Relaxed surfaces of Zr3SiAl2 (Cmcm)

Miller indices refer to the conventional cell with roughly a = 3.8 Å, b = 10.3 Å, c = 11.7 Å. A slab's termination, or an adsorbate's site, needn't be the most stable one. Unless it was free, the lattice is the bulk crystal's, which may come from another functional.

A (010) slab (8 Al, 4 Si and 12 Zr atoms), relaxed in RPBE:
24
Lattice="3.8605 0 0 0 11.81 0 0 0 23.3117" pbc="T T F"
Zr 0 2.953 7.742
Zr 0 7.019 7.824
Zr 0 10.697 7.824
Al 1.93 0.944 8.099
Al 1.93 4.961 8.099
Si 1.93 8.858 8.384
Si 1.93 2.953 9.804
Al 1.93 6.872 9.995
Al 1.93 10.843 9.995
Zr 0 1.056 10.446
Zr 0 4.849 10.446
Zr 0 8.858 10.666
Zr 1.93 2.953 12.646
Zr 1.93 6.961 12.865
Zr 1.93 10.754 12.865
Al 0 0.967 13.316
Al 0 4.938 13.316
Si 0 8.858 13.507
Si 0 2.953 14.927
Al 0 6.849 15.213
Al 0 10.866 15.213
Zr 1.93 1.114 15.488
Zr 1.93 4.791 15.488
Zr 1.93 8.858 15.569

A (010) slab with S added as an adsorbate (16 Al, 1 S, 8 Si and 24 Zr atoms), relaxed in RPBE with the first 24 atoms held:
49
Lattice="7.721 0 0 0 11.81 0 0 0 23.3117" pbc="T T F"
Zr 0 2.953 6.492
Zr 3.861 2.953 6.492
Zr 0 7.019 6.574
Zr 3.861 7.019 6.574
Zr 0 10.697 6.574
Zr 3.861 10.697 6.574
Al 1.93 0.944 6.849
Al 5.791 0.944 6.849
Al 1.93 4.961 6.849
Al 5.791 4.961 6.849
Si 1.93 8.858 7.134
Si 5.791 8.858 7.134
Si 1.93 2.953 8.554
Si 5.791 2.953 8.554
Al 1.93 6.872 8.745
Al 5.791 6.872 8.745
Al 1.93 10.843 8.745
Al 5.791 10.843 8.745
Zr 0 1.056 9.196
Zr 3.861 1.056 9.196
Zr 0 4.849 9.196
Zr 3.861 4.849 9.196
Zr 0 8.858 9.416
Zr 3.861 8.858 9.416
Zr 1.947 2.953 11.353
Zr 5.774 2.953 11.353
Zr 1.965 6.982 11.618
Zr 5.756 6.982 11.618
Zr 1.965 10.733 11.618
Zr 5.756 10.733 11.618
Al 0 0.879 12.011
Al 0 5.026 12.011
Al 3.861 0.979 12.143
Al 3.861 4.926 12.143
Si 0 8.858 12.261
Si 3.861 8.858 12.299
Si 0 2.953 13.219
Si 3.861 2.953 13.757
Al 3.861 6.801 14.05
Al 0 6.862 13.954
Al 0 10.853 13.954
Al 3.861 10.914 14.05
Zr 1.813 1.206 14.31
Zr 5.908 1.206 14.31
Zr 1.813 4.699 14.31
Zr 5.908 4.699 14.31
Zr 1.943 8.858 14.343
Zr 5.778 8.858 14.343
S 0 2.953 15.536

A (010) slab with S added as an adsorbate (16 Al, 1 S, 8 Si and 24 Zr atoms), relaxed in RPBE with the first 24 atoms held:
49
Lattice="7.721 0 0 0 11.81 0 0 0 23.3117" pbc="T T F"
Zr 0 2.953 6.492
Zr 3.861 2.953 6.492
Zr 0 7.019 6.574
Zr 3.861 7.019 6.574
Zr 0 10.697 6.574
Zr 3.861 10.697 6.574
Al 1.93 0.944 6.849
Al 5.791 0.944 6.849
Al 1.93 4.961 6.849
Al 5.791 4.961 6.849
Si 1.93 8.858 7.134
Si 5.791 8.858 7.134
Si 1.93 2.953 8.554
Si 5.791 2.953 8.554
Al 1.93 6.872 8.745
Al 5.791 6.872 8.745
Al 1.93 10.843 8.745
Al 5.791 10.843 8.745
Zr 0 1.056 9.196
Zr 3.861 1.056 9.196
Zr 0 4.849 9.196
Zr 3.861 4.849 9.196
Zr 0 8.858 9.416
Zr 3.861 8.858 9.416
Zr 1.937 2.937 11.388
Zr 5.784 2.937 11.388
Zr 1.945 6.95 11.629
Zr 5.776 6.95 11.629
Zr 1.952 10.753 11.609
Zr 5.769 10.753 11.609
Al 0 0.94 12.035
Al 0 4.919 12.049
Al 3.861 0.978 12.087
Al 3.861 4.91 12.129
Si 0 8.892 12.208
Si 3.861 8.848 12.268
Si 0 2.906 13.578
Si 3.861 2.949 13.769
Al 0 6.909 13.787
Al 0 10.854 13.937
Al 3.861 6.826 13.994
Al 3.861 10.85 13.975
Zr 1.921 1.103 14.234
Zr 5.8 1.103 14.234
Zr 1.827 4.786 14.336
Zr 5.894 4.786 14.336
Zr 1.925 8.854 14.33
Zr 5.796 8.854 14.33
S 0 5.818 15.899

A (010) slab (16 Al, 8 Si and 24 Zr atoms), relaxed in RPBE with the first 24 atoms held:
48
Lattice="7.721 0 0 0 11.81 0 0 0 23.3117" pbc="T T F"
Zr 0 2.953 6.492
Zr 3.861 2.953 6.492
Zr 0 7.019 6.574
Zr 3.861 7.019 6.574
Zr 0 10.697 6.574
Zr 3.861 10.697 6.574
Al 1.93 0.944 6.849
Al 5.791 0.944 6.849
Al 1.93 4.961 6.849
Al 5.791 4.961 6.849
Si 1.93 8.858 7.134
Si 5.791 8.858 7.134
Si 1.93 2.953 8.554
Si 5.791 2.953 8.554
Al 1.93 6.872 8.745
Al 5.791 6.872 8.745
Al 1.93 10.843 8.745
Al 5.791 10.843 8.745
Zr 0 1.056 9.196
Zr 3.861 1.056 9.196
Zr 0 4.849 9.196
Zr 3.861 4.849 9.196
Zr 0 8.858 9.416
Zr 3.861 8.858 9.416
Zr 1.933 2.953 11.398
Zr 5.788 2.953 11.398
Zr 1.93 6.962 11.615
Zr 5.791 6.962 11.615
Zr 1.93 10.753 11.615
Zr 5.791 10.753 11.615
Al 0 0.968 12.066
Al 3.861 0.965 12.065
Al 0 4.937 12.066
Al 3.861 4.94 12.065
Si 0 8.858 12.259
Si 3.861 8.858 12.259
Si 0 2.953 13.677
Si 3.861 2.953 13.68
Al 0 6.849 13.963
Al 3.861 6.85 13.965
Al 0 10.866 13.963
Al 3.861 10.865 13.965
Zr 1.931 1.111 14.234
Zr 5.79 1.111 14.234
Zr 1.931 4.794 14.234
Zr 5.79 4.794 14.234
Zr 1.93 8.858 14.322
Zr 5.791 8.858 14.322
